TiHfAu (P4/nmm)

This crystal was modelled from TiNbAu (P4/nmm; itself a constructed crystal) by replacing Nb by Hf.

r2SCAN: meta-GGA DFT (our DFT code), gave the structure
HSE06: hybrid DFT (our DFT code), relaxed for itself

Computing times, on virtual CPUs of a shared AMD EPYC server
Method | k-points | One run
r2SCAN (our DFT code) | 12×12×5 | 70 s on 1 CPU
SCAN (VASP) | 12×12×5 | not given
HSE06 (our DFT code) | 10×10×4 | 42 s on 8 CPUs
HISS+SOC (our DFT code) | 10×10×4 | 3 min on 16 CPUs
One run is the wall time to compute the 6-atom cell from scratch, at fixed geometry with those k-points, plus any analysis of its bands, orbitals and charges, which differs between methods.

The plasma energy is the unscreened one, from the bands' slopes on the Fermi surface, which was sampled on a fine grid of its own, and not on the k-mesh. It is not the plasmon's energy, which is shifted by transitions between bands. Among metals that have been measured, Drude fits to optical data mostly come within 10% of such values for simple and noble metals. They are up to about 40% lower for transition metals and their compounds, and lower still for strongly correlated ones. The mean over directions is a root mean square, and can be far from the value in any one direction: here the values in the basal plane and along c differ by a factor of up to 1.5. Spin-orbit coupling can matter with Au and Hf: in tests on metals with 5d elements, it lowered the plasma energy by 5% typically and 17% at most. The resistivity is only the part that phonons cause in a perfect, ordered crystal, by the Boltzmann equation with harmonic phonons and no thermal expansion. In tests, half of 74 compounds measured 1.1 to 2 times r2SCAN's value, or 1.2 to 2.1 times PBEsol's, in part from their defects. A quarter measured more, carbides often several times as much, and a few about a third less than was computed. Spin-orbit coupling is left out, and can matter with Au or Hf: in tests with Ta, W, Re, Ir and Pt, leaving it out put the resistivity 4 to 36% low. With a mean free path under about 3 nm a real metal's resistivity begins to saturate. That is left out, and may be why PBEsol puts titanium's and vanadium's about 25% high. Vanadium's is 60% high in r2SCAN, which makes its coupling too strong. The mean over directions is the inverse of the mean conductivity, and is near a polycrystal's value. HSE06 tends to make a metal's bands too wide and its moments too large, so a GGA is often nearer to measurement.

The crystal is tetragonal, P4/nmm (No. 129, origin choice 1), with a = 3.288 Å, c = 10.419 Å. Its sites are Ti 2c (1/2, 0, 0.2160); Hf 2c (0, 1/2, 0.3946); Au 2c (0, 1/2, 0.0831).

At 0 K, r2SCAN finds no imaginary vibration in a supercell of 192 atoms, though the machine-learned potential SevenNet-0 finds it unstable, with imaginary vibration in a supercell of 24 atoms (down to 36i cm⁻¹).

Property | r2SCAN | HSE06
Formation energy (eV/atom) | −0.273 | −0.237
Volume per atom (Å³) | 18.78 | 18.90
Resistivity from phonons at 300 K (mean over directions), in μΩ cm | 77.5 | n/a
Drude plasma energy (mean over directions), in eV | 3.76 | n/a

It has no band gap in r2SCAN, and the states at the Fermi level are mainly Hf d and Ti d. It has none in HSE06 or HISS+SOC either.